Relaxed structures from a DFT study of hexafluoroacetylacetone (enol) adsorbed on bare W(110)

They can include metastable forms and reference structures, such as a clean host or a free molecule. Learned potentials proposed many of the starting structures, and made any amorphous part.

A slab (C5F6H2O2W64), relaxed in r2SCAN+rVV10 with the first 32 atoms held:
79
Lattice="10.9511 0 0 -3.6504 10.3248 0 0 0 28" pbc="T T F"
W 0.913 1.291 5
W 3.65 1.291 5
W 6.388 1.291 5
W 9.126 1.291 5
W 0 3.872 5
W 2.738 3.872 5
W 5.476 3.872 5
W 8.213 3.872 5
W -0.913 6.453 5
W 1.825 6.453 5
W 4.563 6.453 5
W 7.301 6.453 5
W -1.825 9.034 5
W 0.913 9.034 5
W 3.65 9.034 5
W 6.388 9.034 5
W 0 0 7.235
W 2.738 0 7.235
W 5.476 0 7.235
W 8.213 0 7.235
W -0.913 2.581 7.235
W 1.825 2.581 7.235
W 4.563 2.581 7.235
W 7.301 2.581 7.235
W -1.825 5.162 7.235
W 0.913 5.162 7.235
W 3.65 5.162 7.235
W 6.388 5.162 7.235
W -2.738 7.744 7.235
W 0 7.744 7.235
W 2.738 7.744 7.235
W 5.476 7.744 7.235
W 6.367 9.019 9.449
W 0.919 1.292 9.492
W 3.631 1.304 9.493
W 6.392 1.286 9.468
W 9.136 1.281 9.49
W 0.019 3.859 9.495
W 2.752 3.893 9.453
W 5.487 3.87 9.474
W 8.235 3.86 9.479
W -0.907 6.449 9.467
W 7.306 6.441 9.475
W 1.823 6.464 9.474
W 4.566 6.454 9.478
W -1.837 9.022 9.465
W 3.637 9.037 9.477
W 0.889 9.052 9.488
W 5.469 0.004 11.628
W 4.606 2.594 11.614
W 7.317 2.581 11.619
W -1.799 5.159 11.638
W 0.929 5.195 11.623
W 3.661 5.186 11.614
W 6.403 5.158 11.637
W -2.728 7.714 11.608
W 2.724 7.742 11.637
W 5.473 7.73 11.605
W -0.017 7.762 11.635
W 10.019 2.59 11.736
W 1.888 2.657 11.748
W 4.523 10.317 11.664
W 7.266 10.282 11.654
W 2.687 0.024 11.78
C 10.641 0.599 13.721
C 2.227 1.065 13.749
O 1.862 2.428 13.732
C 1.091 0.131 13.787
O -0.571 2.023 13.835
H 0.316 2.424 14.086
F 8.38 0.063 14.179
H -2.404 9.541 14.347
F 4.333 1.686 14.637
C 6.029 10.244 14.654
C 3.26 0.893 14.84
F 6.244 8.932 14.771
F 0.046 9.949 14.935
F 9.664 0.445 15.879
F 2.756 1.229 16.042

A slab (C5F6H2O2W64), relaxed in r2SCAN+rVV10 with the first 32 atoms held:
79
Lattice="10.9511 0 0 -3.6504 10.3248 0 0 0 28" pbc="T T F"
W 0.913 1.291 5
W 3.65 1.291 5
W 6.388 1.291 5
W 9.126 1.291 5
W 0 3.872 5
W 2.738 3.872 5
W 5.476 3.872 5
W 8.213 3.872 5
W -0.913 6.453 5
W 1.825 6.453 5
W 4.563 6.453 5
W 7.301 6.453 5
W -1.825 9.034 5
W 0.913 9.034 5
W 3.65 9.034 5
W 6.388 9.034 5
W 0 0 7.235
W 2.738 0 7.235
W 5.476 0 7.235
W 8.213 0 7.235
W -0.913 2.581 7.235
W 1.825 2.581 7.235
W 4.563 2.581 7.235
W 7.301 2.581 7.235
W -1.825 5.162 7.235
W 0.913 5.162 7.235
W 3.65 5.162 7.235
W 6.388 5.162 7.235
W -2.738 7.744 7.235
W 0 7.744 7.235
W 2.738 7.744 7.235
W 5.476 7.744 7.235
W 3.641 1.275 9.448
W 6.365 1.269 9.442
W 0.904 1.299 9.484
W 9.118 1.305 9.484
W 0.001 3.872 9.478
W 2.752 3.861 9.49
W 5.486 3.866 9.525
W 8.206 3.882 9.497
W 1.833 6.445 9.469
W 4.579 6.437 9.494
W -0.904 6.452 9.48
W 7.308 6.461 9.47
W -1.824 9.037 9.479
W 0.911 9.021 9.475
W 3.656 9.027 9.459
W 6.392 9.038 9.469
W 0 0.001 11.643
W 2.742 0.011 11.621
W 1.814 2.588 11.636
W -1.803 5.174 11.62
W 0.939 5.164 11.63
W 0.014 7.75 11.64
W 2.774 7.738 11.628
W -2.717 7.769 11.619
W 5.509 7.788 11.619
W 1.829 10.295 11.596
W 4.562 10.324 11.627
W 4.562 2.526 11.716
W 7.309 2.517 11.702
W -0.885 2.578 11.676
W 3.651 5.225 11.689
W 6.417 5.254 11.761
O 4.919 4.879 13.32
C 5.994 2.712 13.726
C 7.377 3.227 13.741
C 4.759 3.51 13.677
O 7.528 4.678 13.693
H 5.881 1.786 14.279
F 9.62 2.847 14.413
H 7.171 5.114 14.491
C 8.315 2.69 14.785
F 2.716 4.027 14.774
C 3.899 3.408 14.909
F 8.121 1.393 15.028
F 3.66 2.128 15.234
F 8.192 3.353 15.955
F 4.515 3.981 15.973

A slab (C5F6H2O2W64), relaxed in r2SCAN+rVV10 with the first 32 atoms held:
79
Lattice="10.9511 0 0 -3.6504 10.3248 0 0 0 28" pbc="T T F"
W 0.913 1.291 5
W 3.65 1.291 5
W 6.388 1.291 5
W 9.126 1.291 5
W 0 3.872 5
W 2.738 3.872 5
W 5.476 3.872 5
W 8.213 3.872 5
W -0.913 6.453 5
W 1.825 6.453 5
W 4.563 6.453 5
W 7.301 6.453 5
W -1.825 9.034 5
W 0.913 9.034 5
W 3.65 9.034 5
W 6.388 9.034 5
W 0 0 7.235
W 2.738 0 7.235
W 5.476 0 7.235
W 8.213 0 7.235
W -0.913 2.581 7.235
W 1.825 2.581 7.235
W 4.563 2.581 7.235
W 7.301 2.581 7.235
W -1.825 5.162 7.235
W 0.913 5.162 7.235
W 3.65 5.162 7.235
W 6.388 5.162 7.235
W -2.738 7.744 7.235
W 0 7.744 7.235
W 2.738 7.744 7.235
W 5.476 7.744 7.235
W 0.935 1.307 9.445
W 3.664 1.287 9.476
W 6.415 1.274 9.489
W 9.141 1.303 9.462
W -0.006 3.884 9.474
W 2.737 3.873 9.478
W 5.476 3.858 9.474
W 8.209 3.875 9.468
W 4.551 6.433 9.456
W -0.941 6.468 9.485
W 1.813 6.454 9.473
W 7.286 6.458 9.485
W -1.835 9.042 9.492
W 0.908 9.039 9.469
W 3.664 9.028 9.486
W 6.387 9.026 9.501
W 0.039 0.055 11.641
W -0.919 2.61 11.609
W 1.828 2.596 11.606
W 4.575 2.579 11.634
W 7.318 2.562 11.64
W 3.638 5.139 11.619
W 6.377 5.131 11.619
W 0.895 5.164 11.638
W 9.096 5.174 11.639
W -0.019 7.74 11.619
W 2.697 7.729 11.608
W 1.837 10.311 11.63
W 2.779 0.009 11.665
W 5.419 7.669 11.673
W 8.206 7.744 11.821
W 4.596 10.294 11.79
C -3.283 9.647 13.71
O 5.35 7.994 13.804
O 7.835 8.252 13.755
C 5.081 9.423 13.794
C 6.313 10.228 13.779
H 6.301 7.872 14.105
F -0.988 10.162 14.096
H 9.893 0.842 14.315
C -2.278 10.291 14.626
F 1.187 1.276 14.806
F 3.002 9.005 14.848
C 4.154 9.688 14.958
F 7.507 0.669 15.057
F -2.215 9.715 15.823
F 4.715 9.316 16.128

A slab (C5F6H2O2W64), relaxed in r2SCAN+rVV10 with the first 32 atoms held:
79
Lattice="10.9511 0 0 -3.6504 10.3248 0 0 0 28" pbc="T T F"
W 0.913 1.291 5
W 3.65 1.291 5
W 6.388 1.291 5
W 9.126 1.291 5
W 0 3.872 5
W 2.738 3.872 5
W 5.476 3.872 5
W 8.213 3.872 5
W -0.913 6.453 5
W 1.825 6.453 5
W 4.563 6.453 5
W 7.301 6.453 5
W -1.825 9.034 5
W 0.913 9.034 5
W 3.65 9.034 5
W 6.388 9.034 5
W 0 0 7.235
W 2.738 0 7.235
W 5.476 0 7.235
W 8.213 0 7.235
W -0.913 2.581 7.235
W 1.825 2.581 7.235
W 4.563 2.581 7.235
W 7.301 2.581 7.235
W -1.825 5.162 7.235
W 0.913 5.162 7.235
W 3.65 5.162 7.235
W 6.388 5.162 7.235
W -2.738 7.744 7.235
W 0 7.744 7.235
W 2.738 7.744 7.235
W 5.476 7.744 7.235
W 7.312 6.484 9.444
W 0.912 1.288 9.48
W 3.652 1.28 9.477
W 6.383 1.291 9.487
W 9.112 1.294 9.484
W -0.002 3.867 9.463
W 2.736 3.859 9.477
W 5.471 3.87 9.509
W 8.201 3.868 9.481
W 4.57 6.446 9.506
W -0.908 6.451 9.457
W 1.832 6.459 9.474
W -1.815 9.039 9.478
W 0.923 9.029 9.475
W 3.668 9.021 9.494
W 6.401 9.049 9.455
W 1.789 2.547 11.623
W 10.032 2.587 11.638
W 0.89 5.122 11.607
W -1.815 5.165 11.626
W 0.009 7.715 11.64
W -2.709 7.756 11.6
W -0.905 10.321 11.637
W 1.823 10.317 11.629
W 4.555 10.319 11.637
W 7.292 10.308 11.626
W 4.561 2.578 11.69
W 7.334 2.555 11.704
W 3.564 5.111 11.676
W 6.5 5.195 11.683
W 2.677 7.723 11.678
W 5.49 7.721 11.737
O 4.478 4.123 13.315
O 3.394 6.742 13.591
C 5.713 4.723 13.655
C 5.809 6.189 13.732
C 4.762 7.239 13.748
F 6.85 2.696 14.173
H 6.692 6.492 14.282
H 2.953 6.47 14.416
C 6.446 3.924 14.692
F 4.005 9.228 14.809
C 4.778 8.14 14.956
F 7.553 4.523 15.128
F 6.012 8.543 15.262
F 5.69 3.616 15.751
F 4.283 7.476 16.043

A slab (C5F6H2O2W64), relaxed in rev-vdW-DF2 with the first 32 atoms held:
79
Lattice="10.9873 0 0 -3.6624 10.3589 0 0 0 28.0924" pbc="T T F"
W 0.916 1.295 5.016
W 3.662 1.295 5.016
W 6.409 1.295 5.016
W 9.156 1.295 5.016
W 0 3.885 5.016
W 2.747 3.885 5.016
W 5.494 3.885 5.016
W 8.24 3.885 5.016
W -0.916 6.474 5.016
W 1.831 6.474 5.016
W 4.578 6.474 5.016
W 7.325 6.474 5.016
W -1.831 9.064 5.016
W 0.916 9.064 5.016
W 3.662 9.064 5.016
W 6.409 9.064 5.016
W 0 0 7.259
W 2.747 0 7.259
W 5.494 0 7.259
W 8.24 0 7.259
W -0.916 2.59 7.259
W 1.831 2.59 7.259
W 4.578 2.59 7.259
W 7.325 2.59 7.259
W -1.831 5.179 7.259
W 0.916 5.179 7.259
W 3.662 5.179 7.259
W 6.409 5.179 7.259
W -2.747 7.77 7.259
W 0 7.77 7.259
W 2.747 7.77 7.259
W 5.494 7.77 7.259
W 0.923 1.297 9.521
W 3.643 1.307 9.521
W 6.412 1.291 9.496
W 9.167 1.284 9.519
W 0.018 3.872 9.522
W 2.76 3.909 9.478
W 5.505 3.883 9.502
W 8.265 3.872 9.509
W -0.909 6.47 9.495
W 1.829 6.486 9.502
W 4.582 6.476 9.506
W 7.33 6.461 9.503
W 6.389 9.048 9.475
W -1.845 9.051 9.489
W 0.89 9.083 9.518
W 3.648 9.068 9.506
W 4.623 2.607 11.643
W 8.246 7.732 11.638
W 5.487 7.753 11.639
W 5.488 0.008 11.667
W 7.342 2.589 11.656
W -1.803 5.173 11.674
W 0.938 5.21 11.658
W 3.678 5.206 11.651
W 6.425 5.174 11.672
W -0.018 7.788 11.67
W 2.732 7.768 11.671
W 4.538 10.35 11.687
W 7.294 10.312 11.688
W 2.706 0.014 11.811
W 10.056 2.596 11.769
W 1.888 2.67 11.762
C 1.098 0.09 13.816
C 10.69 0.585 13.772
C 2.269 0.99 13.807
O 1.939 2.369 13.752
O -0.53 2.021 13.874
H 0.383 2.409 14.112
F 8.411 0.083 14.274
H -2.428 9.512 14.36
C 6.063 10.28 14.726
F 4.381 1.531 14.775
F 6.266 8.953 14.842
C 3.257 0.786 14.942
F -0.031 9.846 15.063
F 9.747 0.453 15.961
F 2.718 1.158 16.134

A slab (C5F6H2O2W64), relaxed in vdW-DF2 with the first 32 atoms held:
79
Lattice="11.2424 0 0 -3.7475 10.5994 0 0 0 28.7448" pbc="T T F"
W 0.937 1.325 5.133
W 3.747 1.325 5.133
W 6.558 1.325 5.133
W 9.369 1.325 5.133
W 0 3.975 5.133
W 2.811 3.975 5.133
W 5.622 3.975 5.133
W 8.431 3.975 5.133
W -0.937 6.625 5.133
W 1.873 6.625 5.133
W 4.684 6.625 5.133
W 7.495 6.625 5.133
W -1.874 9.274 5.133
W 0.937 9.274 5.133
W 3.747 9.274 5.133
W 6.558 9.274 5.133
W 0 0 7.428
W 2.811 0 7.428
W 5.622 0 7.428
W 8.431 0 7.428
W -0.937 2.65 7.428
W 1.873 2.65 7.428
W 4.684 2.65 7.428
W 7.495 2.65 7.428
W -1.874 5.299 7.428
W 0.937 5.299 7.428
W 3.747 5.299 7.428
W 6.558 5.299 7.428
W -2.811 7.95 7.428
W 0 7.95 7.428
W 2.811 7.95 7.428
W 5.622 7.95 7.428
W 6.561 1.322 9.717
W 9.384 1.313 9.747
W 0.018 3.96 9.746
W 2.823 4.004 9.697
W 5.633 3.972 9.726
W 8.457 3.961 9.733
W -0.93 6.62 9.717
W 1.871 6.636 9.724
W 4.69 6.628 9.729
W 7.499 6.609 9.726
W -1.891 9.263 9.714
W 0.91 9.297 9.742
W 3.733 9.279 9.729
W 6.541 9.259 9.699
W 0.946 1.327 9.763
W 3.722 1.337 9.754
W 5.619 0.013 11.946
W 7.514 2.647 11.932
W 4.737 2.672 11.912
W -1.841 5.289 11.948
W 0.967 5.322 11.932
W 3.766 5.332 11.922
W 6.574 5.295 11.947
W 2.791 7.947 11.945
W 5.613 7.932 11.913
W 8.431 7.901 11.91
W -0.023 7.97 11.943
W 4.639 10.586 11.943
W 10.282 2.663 12.039
W 7.463 10.529 11.986
W 1.934 2.756 12.053
W -0.958 10.579 12.096
O 2.095 2.321 14.028
C 10.99 0.551 14.148
C 1.142 0.081 14.214
C 2.354 0.918 14.17
O -0.527 2.015 14.22
H 0.288 2.448 14.574
F 8.696 0.102 14.747
H -2.481 9.728 14.714
C 6.285 10.503 15.132
F 4.506 1.389 15.152
F 6.464 9.147 15.227
C 3.32 0.711 15.329
F -0.117 9.979 15.51
F 10.131 0.417 16.397
F 2.793 1.161 16.524
